Relaxed point defects in BiAlO3 (R3c)

Each is one defect in a periodic cell, named by the atoms that it adds and removes. Nearby atoms may have rearranged, and its site needn't be the most stable one. Unless it was free, the lattice is the bulk crystal's, which may come from another functional.

Si in place of one Al atom (Al15Bi16O48Si, charge -1), relaxed in r2SCAN:
80
Lattice="-5.3726 -9.3057 0 -10.7453 0 0 -5.3726 -3.1019 -8.9049" pbc="T T T"
Al -13.414 -10.853 -8.169
Al -18.805 -10.85 -8.164
Al -16.108 -6.185 -8.169
Al -10.737 -6.194 -8.18
O -20.172 -11.762 -7.16
O -14.739 -11.732 -7.167
O -17.339 -11.469 -7.193
O -11.905 -11.481 -7.193
O -13.616 -9.236 -7.218
O -8.278 -9.236 -7.224
O -17.434 -7.061 -7.164
O -12.058 -7.074 -7.154
O -14.636 -6.795 -7.212
O -9.273 -6.813 -7.196
O -10.941 -4.577 -7.218
O -5.582 -4.511 -7.222
Bi -10.706 -9.337 -6.775
Bi -8.034 -4.753 -6.768
Bi -13.357 -4.739 -6.767
Bi -16.055 -9.404 -6.747
Si -5.39 -3.084 -6.006
Al -13.433 -7.751 -5.941
Al -8.051 -7.764 -5.943
Al -10.744 -3.112 -5.937
O -14.956 -3.994 -5.088
O -6.809 -3.686 -5.098
O -10.647 -10.902 -5.038
O -17.535 -8.733 -4.986
O -12.152 -8.724 -4.975
O -14.935 -8.387 -5.003
O -9.572 -8.409 -5.004
O -9.447 -4.066 -4.983
O -12.265 -3.745 -4.99
O -16.003 -10.83 -4.94
O -7.961 -6.16 -4.943
O -13.389 -6.137 -4.943
Bi -18.692 -10.856 -4.524
Bi -13.351 -10.834 -4.524
Bi -15.99 -6.205 -4.532
Bi -10.596 -6.215 -4.51
Al -16.112 -9.291 -3.721
Al -10.738 -9.287 -3.714
Al -13.374 -4.657 -3.693
Al -8.05 -4.651 -3.71
O -14.634 -9.905 -2.756
O -9.274 -9.932 -2.777
O -10.936 -7.682 -2.762
O -5.571 -7.668 -2.779
O -6.577 -5.241 -2.768
O -8.242 -3.022 -2.798
O -2.886 -3.038 -2.784
O -17.435 -10.18 -2.717
O -12.055 -10.184 -2.735
O -14.756 -5.488 -2.74
O -9.37 -5.521 -2.707
O -11.939 -5.273 -2.736
Bi -13.354 -7.849 -2.287
Bi -7.995 -7.848 -2.29
Bi -10.68 -3.195 -2.288
Bi -5.303 -3.199 -2.299
Al -10.738 -6.213 -1.478
Al -5.371 -6.207 -1.499
Al -8.044 -1.565 -1.499
Al -2.684 -1.565 -1.495
O -13.336 -9.278 -0.484
O -7.949 -9.277 -0.488
O -14.85 -7.185 -0.529
O -9.471 -7.181 -0.52
O -12.248 -6.838 -0.534
O -6.871 -6.847 -0.545
O -10.639 -4.62 -0.48
O -5.262 -4.627 -0.488
O -12.154 -2.52 -0.523
O -6.795 -2.529 -0.521
O -9.566 -2.173 -0.55
O -4.187 -2.184 -0.545
Bi -15.997 -9.307 -0.139
Bi -10.632 -9.3 -0.063
Bi -13.311 -4.656 -0.063
Bi -7.951 -4.651 -0.067

Si in place of one Al atom (Al39Bi40O120Si, charge +1), relaxed in r2SCAN:
200
Lattice="13.4316 4.6528 0 8.059 -10.8566 -4.4525 2.6863 10.8566 -8.9049" pbc="T T T"
Al 13.419 1.549 -12.63
O 10.535 -1.441 -11.666
O 12.099 0.537 -11.665
O 17.514 0.567 -11.674
O 9.606 0.901 -11.664
O 14.905 0.934 -11.667
O 13.204 3.144 -11.679
O 18.602 3.152 -11.668
O 14.839 5.21 -11.678
O 20.228 5.209 -11.676
O 12.235 5.58 -11.669
O 17.619 5.588 -11.67
O 21.297 7.787 -11.662
Bi 10.747 3.133 -11.206
Bi 16.126 3.103 -11.178
Bi 21.464 3.088 -11.208
Bi 18.807 7.756 -11.182
Si 10.744 -0.001 -10.471
Al 16.106 -0.004 -10.4
Al 8.067 4.649 -10.396
Al 13.429 4.645 -10.404
Al 18.816 4.652 -10.401
Al 16.118 9.301 -10.405
O 13.605 -3.019 -9.457
O 11.938 -0.925 -9.549
O 9.347 -0.574 -9.55
O 10.947 1.496 -9.549
O 14.715 3.664 -9.453
O 20.129 3.679 -9.454
O 11.932 3.991 -9.454
O 17.389 -0.989 -9.446
O 14.598 -0.614 -9.447
O 19.995 -0.602 -9.439
O 16.328 1.594 -9.442
O 21.715 1.62 -9.444
O 9.351 3.648 -9.441
O 6.571 4.037 -9.443
O 17.325 4.028 -9.441
O 13.639 6.245 -9.442
O 8.284 6.252 -9.441
O 19.028 6.252 -9.448
O 6.645 8.314 -9.443
O 12.017 8.315 -9.44
O 17.399 8.313 -9.447
O 9.246 8.699 -9.446
O 14.619 8.691 -9.449
O 10.97 10.908 -9.442
O 16.333 10.907 -9.448
O 14.719 12.983 -9.434
O 17.301 13.355 -9.443
Bi 10.742 -3.108 -8.968
Bi 8.054 1.554 -8.968
Bi 13.429 1.554 -8.969
Bi 5.369 6.195 -8.959
Bi 16.117 6.2 -8.958
Bi 8.054 10.867 -8.954
Bi 13.434 10.858 -8.954
Bi 18.78 1.534 -8.946
Bi 10.742 6.234 -8.95
Al 8.039 -1.574 -8.167
Al 13.456 -1.556 -8.17
Al 18.806 -1.554 -8.174
Al 5.375 3.098 -8.176
Al 10.733 3.134 -8.164
Al 16.112 3.099 -8.173
Al 8.055 7.758 -8.179
Al 13.434 7.758 -8.174
Al 10.743 12.407 -8.178
Al 16.119 12.419 -8.178
O 9.473 -7.193 -7.216
O 10.529 -4.594 -7.226
O 15.905 -4.608 -7.212
O 12.141 -2.51 -7.248
O 17.527 -2.548 -7.225
O 9.548 -2.154 -7.237
O 14.93 -2.171 -7.215
O 20.298 -2.169 -7.212
O 7.872 0.044 -7.247
O 13.203 0.043 -7.242
O 18.579 0.047 -7.219
O 9.477 2.113 -7.237
O 14.822 2.112 -7.228
O 20.199 2.11 -7.214
O 6.877 2.486 -7.226
O 12.216 2.469 -7.246
O 17.598 2.482 -7.209
O 5.156 4.703 -7.219
O 10.529 4.717 -7.213
O 15.893 4.701 -7.221
O 6.772 6.78 -7.215
O 12.158 6.776 -7.212
O 17.532 6.757 -7.221
O 14.932 7.145 -7.223
O 4.177 7.152 -7.227
O 9.558 7.156 -7.223
O 7.831 9.358 -7.217
O 13.223 9.366 -7.219
O 14.841 11.445 -7.213
O 12.238 11.797 -7.213
Bi 5.393 9.29 -6.758
Bi 8.056 -4.661 -6.724
Bi 13.436 -4.656 -6.727
Bi 10.742 0.002 -6.745
Bi 16.117 0.001 -6.724
Bi 8.05 4.663 -6.724
Bi 13.436 4.659 -6.728
Bi 18.798 4.652 -6.725
Bi 10.748 9.313 -6.726
Bi 16.114 9.308 -6.729
Al 10.742 -3.096 -5.96
Al 13.424 1.546 -5.96
Al 8.066 1.554 -5.959
Al 16.12 6.204 -5.953
Al 8.061 -7.758 -5.947
Al 16.12 -3.106 -5.946
Al 18.801 1.549 -5.941
Al 5.366 6.212 -5.95
Al 10.751 6.209 -5.947
Al 13.433 10.865 -5.943
O 9.334 -8.756 -4.99
O 11.937 -8.372 -4.998
O 8.28 -6.159 -4.989
O 13.651 -6.153 -4.998
O 19.037 -6.156 -4.989
O 6.644 -4.103 -4.99
O 12.027 -4.083 -5.004
O 17.406 -4.092 -4.991
O 9.249 -3.714 -4.997
O 14.629 -3.718 -4.987
O 20.012 -3.735 -4.978
O 5.587 -1.506 -4.985
O 10.958 -1.5 -5.001
O 16.343 -1.503 -4.995
O 3.964 0.557 -4.997
O 9.336 0.568 -4.995
O 14.704 0.558 -4.999
O 6.57 0.933 -5.006
O 11.935 0.938 -5
O 17.305 0.936 -4.985
O 2.904 3.154 -4.996
O 8.278 3.161 -5.001
O 13.637 3.151 -5.005
O 6.647 5.233 -4.988
O 12.023 5.221 -4.987
O 3.876 5.596 -4.997
O 9.249 5.607 -4.99
O 14.622 5.593 -4.998
O 10.962 7.812 -4.992
O 14.709 9.874 -4.991
Bi 10.752 -6.2 -4.506
Bi 16.117 -6.199 -4.505
Bi 13.426 -1.556 -4.506
Bi 18.801 -1.559 -4.497
Bi 8.063 -1.545 -4.502
Bi 5.376 3.106 -4.505
Bi 10.752 3.097 -4.503
Bi 16.118 3.095 -4.501
Bi 8.078 7.745 -4.497
Bi 13.434 7.753 -4.499
Al 13.435 -4.653 -3.724
Al 18.817 -4.663 -3.722
Al 8.058 -4.65 -3.723
Al 5.374 -0.003 -3.725
Al 10.746 -0.001 -3.732
Al 16.118 -0.007 -3.722
Al 2.689 4.657 -3.724
Al 8.063 4.653 -3.72
Al 13.431 4.652 -3.729
O 6.787 -5.647 -2.759
O 7.837 -3.052 -2.764
O 13.208 -3.056 -2.766
O 4.091 -0.987 -2.762
O 9.469 -0.99 -2.767
O 14.841 -0.996 -2.768
O 6.871 -0.605 -2.766
O 12.243 -0.615 -2.773
O 17.618 -0.625 -2.766
O 5.155 1.602 -2.775
O 10.538 1.599 -2.764
O 15.895 1.594 -2.763
O 6.784 3.662 -2.77
O 12.159 3.664 -2.763
O 4.187 4.047 -2.77
O 9.561 4.043 -2.765
O 14.924 4.039 -2.767
O 13.22 6.251 -2.763
Bi 5.374 -3.099 -2.276
Bi 10.746 -3.103 -2.276
Bi 13.431 1.539 -2.284
Bi 2.694 1.554 -2.281
Bi 8.065 1.551 -2.277
Bi 10.744 6.201 -2.278
Al 2.684 -1.554 -1.497
Al 8.058 -1.546 -1.497
Al 5.375 3.101 -1.501
Al 10.749 3.099 -1.497
O 2.886 0.048 -0.529
O 6.652 2.113 -0.542
O 9.256 2.49 -0.537
Bi 13.433 4.652 -0.129

Si in place of one Al atom (Al15Bi16O48Si, charge +1), relaxed in HSE06:
80
Lattice="-5.3726 -9.3057 0 -10.7453 0 0 -5.3726 -3.1019 -8.9049" pbc="T T T"
Al -18.813 -10.856 -8.164
Al -13.426 -10.865 -8.165
Al -16.11 -6.197 -8.164
Al -10.742 -6.204 -8.172
O -17.313 -11.463 -7.216
O -11.875 -11.494 -7.212
O -13.648 -9.258 -7.22
O -8.301 -9.25 -7.227
O -17.382 -7.19 -7.213
O -12.007 -7.207 -7.207
O -14.606 -6.793 -7.223
O -9.239 -6.801 -7.21
O -10.976 -4.597 -7.213
O -5.594 -4.532 -7.215
O -14.755 -2.582 -7.208
O -9.319 -2.561 -7.221
Bi -16.12 -9.312 -6.706
Bi -10.751 -9.287 -6.729
Bi -13.405 -4.673 -6.728
Bi -8.082 -4.672 -6.728
Si -5.371 -3.106 -6.017
Al -13.432 -7.758 -5.936
Al -8.06 -7.758 -5.936
Al -10.744 -3.104 -5.935
O -10.528 -10.923 -5.096
O -14.931 -4.044 -5.097
O -6.779 -3.671 -5.103
O -15.887 -10.812 -4.993
O -17.535 -8.761 -4.995
O -12.152 -8.771 -4.988
O -14.939 -8.364 -5.001
O -9.578 -8.398 -5.003
O -13.223 -6.135 -4.996
O -7.824 -6.145 -4.987
O -9.439 -4.097 -4.996
O -12.266 -3.716 -4.995
Bi -18.791 -10.852 -4.489
Bi -13.431 -10.846 -4.487
Bi -16.116 -6.207 -4.487
Bi -10.739 -6.196 -4.464
Al -16.117 -9.306 -3.716
Al -10.753 -9.284 -3.703
Al -13.41 -4.654 -3.704
Al -8.067 -4.669 -3.703
O -14.607 -9.909 -2.772
O -9.253 -9.917 -2.79
O -10.977 -7.689 -2.767
O -5.603 -7.694 -2.775
O -9.329 -5.659 -2.759
O -14.7 -5.638 -2.786
O -11.917 -5.252 -2.763
O -6.555 -5.245 -2.78
O -2.922 -3.051 -2.784
O -8.267 -3.05 -2.792
O -12.016 -1.006 -2.77
O -6.63 -1.002 -2.777
Bi -5.374 -3.105 -2.262
Bi -13.436 -7.755 -2.25
Bi -8.062 -7.762 -2.249
Bi -10.743 -3.109 -2.25
Al -10.745 -6.206 -1.475
Al -5.376 -6.2 -1.493
Al -8.052 -1.555 -1.492
Al -2.69 -1.559 -1.493
O -13.214 -9.258 -0.533
O -7.813 -9.262 -0.541
O -14.857 -7.222 -0.54
O -9.475 -7.218 -0.537
O -12.262 -6.808 -0.543
O -6.878 -6.824 -0.54
O -10.506 -4.604 -0.534
O -5.136 -4.609 -0.537
O -6.79 -2.559 -0.537
O -12.152 -2.548 -0.535
O -4.194 -2.155 -0.544
O -9.572 -2.147 -0.546
Bi -16.111 -9.301 -0.101
Bi -10.744 -9.295 -0.025
Bi -8.055 -4.653 -0.026
Bi -13.421 -4.648 -0.026

Si in place of one Al atom (Al15Bi16O48Si, atomic moments summing to 0.7 μB), loosely relaxed in HSE06:
80
Lattice="-5.3726 -9.3057 0 -10.7453 0 0 -5.3726 -3.1019 -8.9049" pbc="T T T"
Al -18.809 -10.854 -8.167
Al -13.424 -10.862 -8.169
Al -16.108 -6.196 -8.167
Al -10.737 -6.201 -8.168
O -14.713 -11.806 -7.198
O -17.33 -11.48 -7.213
O -11.888 -11.491 -7.226
O -13.621 -9.25 -7.227
O -8.284 -9.247 -7.232
O -17.409 -7.125 -7.19
O -12.041 -7.132 -7.183
O -14.622 -6.802 -7.223
O -9.256 -6.824 -7.208
O -10.941 -4.588 -7.221
O -5.585 -4.526 -7.242
O -14.775 -2.526 -7.205
Bi -16.099 -9.358 -6.712
Bi -10.73 -9.319 -6.735
Bi -13.39 -4.712 -6.73
Bi -8.061 -4.708 -6.734
Si -5.379 -3.101 -6.025
Al -13.434 -7.757 -5.934
Al -8.062 -7.764 -5.933
Al -10.743 -3.115 -5.933
O -10.585 -10.915 -5.09
O -14.938 -4.023 -5.114
O -6.789 -3.684 -5.125
O -15.95 -10.824 -4.977
O -17.53 -8.745 -5.001
O -12.147 -8.749 -4.985
O -14.937 -8.388 -5.016
O -9.578 -8.412 -5.008
O -7.892 -6.156 -4.965
O -13.306 -6.138 -4.97
O -9.434 -4.086 -4.994
O -12.26 -3.743 -4.998
Bi -18.747 -10.857 -4.492
Bi -13.389 -10.847 -4.494
Bi -16.058 -6.197 -4.493
Bi -10.681 -6.205 -4.473
Al -16.113 -9.302 -3.72
Al -10.749 -9.275 -3.698
Al -13.386 -4.659 -3.69
Al -8.07 -4.673 -3.694
O -12.027 -10.253 -2.767
O -14.62 -9.917 -2.772
O -9.269 -9.941 -2.796
O -10.959 -7.684 -2.773
O -5.579 -7.684 -2.785
O -14.734 -5.557 -2.769
O -11.924 -5.266 -2.758
O -6.564 -5.252 -2.788
O -8.235 -3.04 -2.807
O -2.899 -3.045 -2.797
O -17.411 -10.247 -2.748
O -9.35 -5.599 -2.735
Bi -13.408 -7.797 -2.254
Bi -8.034 -7.813 -2.255
Bi -10.717 -3.154 -2.252
Bi -5.347 -3.15 -2.263
Al -10.744 -6.213 -1.473
Al -5.375 -6.202 -1.495
Al -8.049 -1.563 -1.495
Al -2.69 -1.568 -1.493
O -14.849 -7.199 -0.55
O -6.876 -6.843 -0.558
O -9.564 -2.175 -0.563
O -4.187 -2.184 -0.551
O -13.275 -9.269 -0.522
O -7.884 -9.276 -0.526
O -9.472 -7.204 -0.537
O -12.256 -6.831 -0.549
O -10.572 -4.617 -0.511
O -5.209 -4.62 -0.515
O -12.148 -2.537 -0.543
O -6.783 -2.538 -0.537
Bi -16.065 -9.305 -0.114
Bi -10.692 -9.297 -0.023
Bi -13.374 -4.653 -0.023
Bi -8.005 -4.648 -0.025

Si in place of one Al atom (Al15Bi16O48Si, charge -1), relaxed in HSE06:
80
Lattice="-5.3726 -9.3057 0 -10.7453 0 0 -5.3726 -3.1019 -8.9049" pbc="T T T"
Al -18.791 -10.845 -8.161
Al -13.405 -10.849 -8.163
Al -16.103 -6.181 -8.162
Al -10.73 -6.192 -8.171
O -20.191 -11.725 -7.173
O -14.757 -11.693 -7.17
O -17.343 -11.484 -7.206
O -11.914 -11.495 -7.202
O -13.59 -9.228 -7.228
O -8.252 -9.231 -7.233
O -17.454 -7.02 -7.166
O -12.081 -7.033 -7.158
O -14.642 -6.8 -7.219
O -9.276 -6.825 -7.206
O -10.911 -4.571 -7.225
O -5.562 -4.501 -7.237
Bi -16.047 -9.427 -6.722
Bi -10.696 -9.365 -6.745
Bi -13.357 -4.754 -6.741
Bi -8.034 -4.773 -6.748
Si -5.402 -3.097 -6.018
Al -13.432 -7.758 -5.936
Al -8.052 -7.773 -5.938
Al -10.747 -3.122 -5.931
O -10.684 -10.906 -5.054
O -14.955 -3.985 -5.113
O -6.809 -3.712 -5.114
O -17.528 -8.724 -4.997
O -12.143 -8.715 -4.986
O -14.927 -8.413 -5.015
O -9.566 -8.434 -5.013
O -9.442 -4.058 -4.991
O -12.261 -3.771 -4.999
O -16.04 -10.833 -4.946
O -8.002 -6.163 -4.945
O -13.429 -6.135 -4.944
Bi -18.682 -10.851 -4.5
Bi -13.339 -10.828 -4.5
Bi -15.975 -6.193 -4.512
Bi -10.574 -6.211 -4.489
Al -16.109 -9.286 -3.719
Al -10.735 -9.277 -3.701
Al -13.361 -4.657 -3.68
Al -8.047 -4.645 -3.705
O -14.641 -9.914 -2.768
O -9.282 -9.947 -2.79
O -10.911 -7.673 -2.772
O -5.546 -7.659 -2.791
O -6.58 -5.25 -2.784
O -13.605 -3.031 -2.796
O -8.216 -3.013 -2.808
O -17.457 -10.14 -2.722
O -12.074 -10.147 -2.742
O -9.387 -5.484 -2.711
O -14.775 -5.445 -2.746
O -11.939 -5.284 -2.742
Bi -13.353 -7.861 -2.265
Bi -7.986 -7.869 -2.265
Bi -10.676 -3.218 -2.262
Bi -5.296 -3.217 -2.277
Al -10.736 -6.221 -1.471
Al -5.372 -6.213 -1.495
Al -8.043 -1.573 -1.494
Al -2.683 -1.574 -1.488
O -6.867 -6.872 -0.557
O -9.562 -2.194 -0.56
O -4.18 -2.212 -0.554
O -13.392 -9.279 -0.495
O -8.003 -9.281 -0.495
O -14.842 -7.171 -0.545
O -9.465 -7.171 -0.53
O -12.244 -6.864 -0.546
O -10.685 -4.623 -0.482
O -5.311 -4.627 -0.495
O -12.148 -2.512 -0.536
O -6.787 -2.516 -0.531
Bi -15.958 -9.304 -0.126
Bi -10.601 -9.299 -0.039
Bi -13.287 -4.65 -0.038
Bi -7.928 -4.644 -0.04
